Relaxed structures from a DFT study of one Ga atom on free-standing monolayer 1T-PtSe2 with one Se vacancy in the upper face

They can include metastable forms and reference structures, such as a clean host or a free molecule. Learned potentials proposed many of the starting structures, and made any amorphous part.

A slab (GaPt16Se31, net moment 1 μB), relaxed in r2SCAN+rVV10:
48
Lattice="14.737 0 0 -7.3685 12.7626 0 0 0 17" pbc="T T F"
Se 3.829 2.213 7.1
Se 10.93 2.212 7.128
Se 7.379 8.363 7.128
Se 7.371 2.134 7.197
Se -1.838 5.316 7.244
Se 1.83 5.313 7.23
Se 5.532 5.32 7.197
Se 9.221 5.326 7.208
Se -3.686 8.517 7.244
Se -0.011 8.504 7.231
Se 3.672 8.502 7.218
Se -1.854 11.695 7.23
Se 1.829 11.695 7.218
Se -0.012 2.108 7.275
Se -5.551 11.702 7.275
Se 5.509 11.692 7.255
Pt 5.548 1.073 8.53
Pt 9.196 1.075 8.523
Pt 3.701 4.272 8.53
Pt 7.374 4.26 8.52
Pt 5.526 7.43 8.523
Pt 1.924 1.113 8.572
Pt 12.815 1.072 8.574
Pt 0 4.249 8.579
Pt 11.05 4.256 8.553
Pt -1.845 7.445 8.567
Pt 1.833 7.441 8.554
Pt 9.208 7.445 8.553
Pt -3.691 10.642 8.579
Pt -0.01 10.634 8.554
Pt 3.662 10.625 8.557
Pt 7.333 10.566 8.574
Ga 0.05 0.031 9.5
Se 5.54 3.201 9.848
Se 3.724 0.027 9.88
Se 1.883 3.215 9.88
Se 9.202 3.19 9.863
Se 12.88 3.185 9.9
Se -0.001 6.379 9.891
Se 3.684 6.391 9.878
Se 7.362 6.377 9.863
Se 11.05 6.382 9.896
Se 5.5 9.547 9.884
Se -1.847 9.576 9.891
Se 1.827 9.566 9.882
Se 9.196 9.566 9.9
Se 0.007 12.761 9.878
Se 3.647 12.755 9.884

A slab (GaPt16Se31, net moment 1 μB), relaxed in r2SCAN+rVV10:
48
Lattice="14.737 0 0 -7.3685 12.7626 0 0 0 17" pbc="T T F"
Ga 7.367 10.239 6.657
Se 7.366 7.853 7.153
Se -0.002 2.183 7.639
Se 5.49 5.218 7.637
Se 9.242 5.219 7.636
Se -3.669 8.522 7.599
Se 3.665 8.522 7.599
Se -5.499 11.769 7.603
Se 5.495 11.769 7.603
Se 7.366 2.098 7.676
Se 3.739 2.185 7.664
Se 10.993 2.186 7.663
Se -1.853 5.33 7.681
Se 1.849 5.33 7.681
Se -0.002 8.522 7.662
Se -1.848 11.71 7.671
Se 1.843 11.71 7.671
Pt 5.537 7.422 8.844
Pt 9.195 7.423 8.844
Pt 1.789 1.116 8.921
Pt 12.943 1.116 8.921
Pt 5.489 1.058 9.018
Pt 9.244 1.058 9.018
Pt 7.366 4.221 8.979
Pt -0.002 4.284 8.997
Pt 3.673 4.257 9.033
Pt 11.06 4.257 9.033
Pt -1.853 7.47 8.979
Pt 1.848 7.47 8.979
Pt -3.706 10.63 8.953
Pt 3.702 10.63 8.953
Pt -0.002 10.65 8.994
Pt 7.367 10.881 9.079
Se 7.366 6.395 10.208
Se 5.616 9.597 10.189
Se 9.117 9.597 10.19
Se 3.585 0 10.295
Se 7.366 0.005 10.327
Se 11.148 0.001 10.294
Se -1.8 3.158 10.322
Se 1.796 3.158 10.322
Se 5.526 3.187 10.343
Se 9.207 3.187 10.343
Se -0.002 6.423 10.322
Se 3.732 6.451 10.288
Se 11.001 6.451 10.287
Se -1.871 9.596 10.3
Se 1.866 9.596 10.3

A slab (GaPt16Se31, net moment 1 μB), relaxed in r2SCAN+rVV10:
48
Lattice="14.737 0 0 -7.3685 12.7626 0 0 0 17" pbc="T T F"
Ga 12.776 1.132 6.347
Se 10.745 2.305 7.724
Se 0.043 2.122 7.949
Se -5.508 11.689 7.946
Se 5.553 11.665 7.949
Se 3.74 2.147 7.976
Se 7.331 2.142 7.972
Se -1.834 5.326 7.957
Se 1.85 5.316 7.984
Se 5.523 5.319 7.992
Se 9.179 5.343 7.971
Se 7.379 8.448 7.973
Se -3.683 8.502 7.984
Se 0.005 8.506 7.982
Se 3.69 8.503 7.983
Se -1.836 11.702 7.984
Se 1.839 11.688 7.957
Pt 1.857 1.027 9.228
Pt 12.947 1.034 9.225
Pt 7.408 10.641 9.228
Pt 5.518 1.062 9.324
Pt 9.204 1.064 9.257
Pt 3.671 4.233 9.322
Pt -0.006 4.252 9.286
Pt 7.36 4.259 9.313
Pt 11.049 4.26 9.256
Pt -1.837 7.439 9.303
Pt 1.849 7.441 9.31
Pt 5.538 7.466 9.321
Pt 9.208 7.453 9.323
Pt -3.678 10.632 9.296
Pt 0.008 10.634 9.303
Pt 3.684 10.642 9.286
Se 11.111 0.043 10.544
Se 12.887 3.119 10.544
Se 7.392 0.001 10.626
Se 1.806 3.125 10.611
Se 9.221 3.185 10.597
Se -3.673 6.36 10.626
Se 0.002 6.367 10.627
Se 3.69 6.378 10.635
Se -5.547 9.626 10.619
Se -1.835 9.568 10.632
Se 1.856 9.578 10.627
Se 5.566 9.636 10.609
Se -3.742 12.753 10.62
Se 5.525 3.188 10.653
Se 7.37 6.384 10.653

A slab (GaPt16Se31, net moment 1 μB), relaxed in r2SCAN+rVV10:
48
Lattice="14.737 0 0 -7.3685 12.7626 0 0 0 17" pbc="T T F"
Ga 7.347 12.754 6.401
Se 0.013 2.19 7.84
Se 10.895 2.214 7.814
Se 7.363 8.337 7.817
Se -5.467 11.682 7.84
Se 5.484 11.677 7.841
Se 7.361 2.133 7.934
Se 3.76 2.173 7.882
Se -1.843 5.328 7.931
Se 1.841 5.327 7.941
Se 5.524 5.312 7.934
Se 9.194 5.311 7.928
Se -3.678 8.506 7.931
Se 0.004 8.512 7.924
Se 3.679 8.512 7.94
Se -1.836 11.697 7.941
Se 1.841 11.696 7.939
Pt 1.838 1.062 9.108
Pt 12.92 1.07 9.091
Pt 7.386 10.657 9.091
Pt 9.224 1.068 9.25
Pt 11.044 4.251 9.237
Pt 9.201 7.443 9.238
Pt 5.506 1.064 9.262
Pt 3.672 4.239 9.263
Pt -0.006 4.278 9.261
Pt 7.361 4.253 9.265
Pt -1.842 7.447 9.252
Pt 1.845 7.449 9.259
Pt 5.535 7.459 9.25
Pt -3.667 10.622 9.261
Pt 0.003 10.639 9.258
Pt 3.673 10.632 9.265
Se 3.594 0.014 10.54
Se 11.146 0.043 10.51
Se 1.807 3.108 10.54
Se 12.903 3.106 10.508
Se 5.607 9.635 10.512
Se 9.141 9.626 10.509
Se 7.37 0.004 10.586
Se 5.516 3.187 10.594
Se 9.214 3.192 10.58
Se -3.684 6.383 10.581
Se -0.002 6.416 10.597
Se 3.687 6.383 10.586
Se 7.369 6.388 10.58
Se -1.814 9.556 10.597
Se 1.82 9.562 10.599

A slab (GaPt16Se31, net moment 1 μB), relaxed in r2SCAN+rVV10:
48
Lattice="14.737 0 0 -7.3685 12.7626 0 0 0 17" pbc="T T F"
Se 3.802 2.211 7.129
Se 10.901 2.213 7.1
Se 7.354 8.362 7.127
Se 7.361 2.133 7.198
Se -1.835 5.314 7.229
Se 1.834 5.317 7.243
Se 5.512 5.326 7.208
Se 9.201 5.32 7.197
Se -3.676 8.503 7.219
Se 0.007 8.505 7.232
Se 3.682 8.518 7.245
Se -1.833 11.695 7.221
Se 1.85 11.695 7.232
Se 0.01 2.111 7.273
Se -5.513 11.693 7.257
Se 5.548 11.702 7.274
Pt 5.535 1.074 8.526
Pt 9.186 1.072 8.532
Pt 7.359 4.259 8.521
Pt 11.031 4.272 8.529
Pt 9.207 7.429 8.524
Pt 1.917 1.074 8.576
Pt 12.812 1.115 8.569
Pt -0.005 4.25 8.578
Pt 3.683 4.255 8.552
Pt -1.838 7.441 8.555
Pt 1.841 7.446 8.568
Pt 5.524 7.445 8.553
Pt -3.667 10.625 8.559
Pt 0.006 10.634 8.556
Pt 3.687 10.643 8.58
Pt 7.4 10.564 8.575
Ga 14.681 0.025 9.499
Se 9.193 3.201 9.848
Se 7.357 -0.001 9.88
Se 11.012 0.029 9.88
Se 1.852 3.187 9.9
Se 5.53 3.191 9.864
Se 12.85 3.215 9.878
Se -3.688 6.391 9.879
Se -0.003 6.38 9.891
Se 3.682 6.381 9.896
Se 7.371 6.377 9.863
Se -5.504 9.545 9.886
Se -1.832 9.566 9.884
Se 1.843 9.576 9.892
Se 5.537 9.564 9.899
Se -3.654 12.755 9.888

A slab (GaPt16Se31, net moment 1 μB), relaxed in r2SCAN+rVV10:
48
Lattice="14.737 0 0 -7.3685 12.7626 0 0 0 17" pbc="T T F"
Se 0.078 2.207 6.936
Se 5.497 11.592 6.937
Se 3.768 2.147 7.043
Se 1.885 5.273 7.008
Se 7.393 8.426 7.044
Se 3.745 8.494 7.008
Se -5.477 11.67 6.965
Se 5.581 5.286 7.102
Se -3.674 8.486 7.086
Se 0.005 8.505 7.053
Se -1.817 11.701 7.086
Se 7.433 2.12 7.196
Se -1.873 5.303 7.155
Se 9.249 5.265 7.196
Se 1.839 11.733 7.154
Se 11.166 2.061 7.518
Pt 1.85 1.026 8.269
Pt 1.873 7.427 8.331
Pt 7.405 10.646 8.27
Pt 5.518 1.052 8.436
Pt 3.699 4.223 8.4
Pt 0.039 4.272 8.389
Pt 5.561 7.447 8.4
Pt -1.827 7.451 8.423
Pt 9.216 7.458 8.436
Pt -3.675 10.63 8.371
Pt 0.002 10.619 8.423
Pt 3.689 10.593 8.388
Ga 13.979 0.439 8.452
Pt 7.388 4.243 8.508
Pt 9.189 1.011 8.614
Pt 11.088 4.298 8.615
Se 1.842 3.109 9.673
Se 0.064 6.395 9.697
Se 3.693 6.376 9.691
Se 1.863 9.51 9.696
Se -1.847 9.575 9.739
Se 5.597 9.613 9.673
Se -5.559 9.655 9.686
Se -3.774 12.749 9.686
Pt 12.285 1.416 9.804
Se 5.511 3.174 9.783
Se 7.376 6.403 9.783
Se -3.676 6.48 9.813
Se -0.082 12.706 9.813
Se 9.195 3.199 9.925
Se -1.677 3.631 10.064
Se 3.385 12.4 10.063

A slab (GaPt16Se31, net moment 1 μB), relaxed in r2SCAN+rVV10:
48
Lattice="14.737 0 0 -7.3685 12.7626 0 0 0 17" pbc="T T F"
Se 0.111 2.199 6.922
Se 10.908 2.211 6.933
Se 5.519 11.568 6.925
Se 3.737 2.138 7
Se 7.386 2.125 7.036
Se -1.826 5.32 7.039
Se 1.881 5.277 6.961
Se 5.561 5.297 7.012
Se 9.221 5.304 7.036
Se -3.673 8.505 7.022
Se 0.007 8.505 7.003
Se 3.738 8.495 6.962
Se 7.385 8.458 7.001
Se -5.528 11.7 6.997
Se -1.834 11.691 7.022
Se 1.849 11.684 7.04
Ga 12.894 1.067 7.781
Pt 1.867 1.055 8.277
Pt 5.525 1.056 8.347
Pt 3.705 4.226 8.333
Pt 0.038 4.277 8.344
Pt 1.871 7.428 8.285
Pt 5.561 7.441 8.333
Pt 9.216 7.45 8.348
Pt -3.683 10.635 8.335
Pt 3.683 10.591 8.346
Pt 7.388 10.619 8.278
Pt 9.208 1.025 8.395
Pt 7.392 4.241 8.367
Pt 11.084 4.275 8.395
Pt -1.827 7.449 8.35
Pt 0.004 10.62 8.35
Se 3.627 0 9.649
Se 0.049 6.391 9.645
Se 3.701 6.371 9.627
Se 1.857 9.524 9.646
Se -5.555 9.622 9.649
Se 1.846 3.141 9.653
Se 5.542 3.177 9.689
Se 9.244 3.171 9.704
Se -3.68 6.404 9.684
Se 7.388 6.375 9.689
Se -1.842 9.572 9.68
Se 5.572 9.592 9.653
Se -0.018 12.748 9.683
Se -1.748 3.605 9.949
Se 3.372 12.475 9.95
Pt 12.433 1.33 10.078

A slab (GaPt16Se31, net moment 1 μB), relaxed in r2SCAN+rVV10:
48
Lattice="14.737 0 0 -7.3685 12.7626 0 0 0 17" pbc="T T F"
Se 0.218 2.298 6.948
Se 5.487 11.424 6.948
Se 10.823 2.26 7.064
Se -1.877 5.335 7.312
Se 1.849 5.35 7.333
Se 3.659 8.486 7.333
Se -5.601 11.742 7.321
Se 1.81 11.72 7.311
Ga 12.895 1.063 7.362
Se 3.723 2.141 7.369
Se 7.334 2.116 7.426
Se 5.531 5.315 7.391
Se 9.203 5.353 7.427
Se -3.726 8.53 7.395
Se -0.03 8.525 7.36
Se 7.377 8.468 7.369
Se -1.882 11.724 7.394
Pt 1.689 1.079 8.594
Pt 9.267 1.068 8.65
Pt -0.02 4.243 8.573
Pt 3.684 10.658 8.572
Pt 7.278 10.76 8.594
Pt 3.652 4.246 8.698
Pt 11.077 4.203 8.651
Pt 7.361 4.259 8.731
Pt -1.868 7.451 8.679
Pt 1.823 7.456 8.683
Pt 5.518 7.476 8.698
Pt -3.755 10.676 8.679
Pt -0.018 10.655 8.678
Pt 5.494 1.066 8.752
Pt 9.192 7.472 8.753
Pt 13.665 0.619 9.557
Se 1.754 3.166 9.948
Se 5.503 9.661 9.948
Se 3.505 0.047 9.988
Se 7.429 0.013 10.019
Se -1.724 3.043 9.954
Se 9.251 3.167 10.009
Se -0.031 6.325 9.97
Se 11.072 6.322 10.021
Se 3.664 6.393 10.006
Se -1.881 9.595 10.008
Se 1.875 9.627 9.969
Se 9.08 9.704 9.988
Se 3.87 12.734 9.953
Se 5.497 3.206 10.052
Se 7.34 6.398 10.052
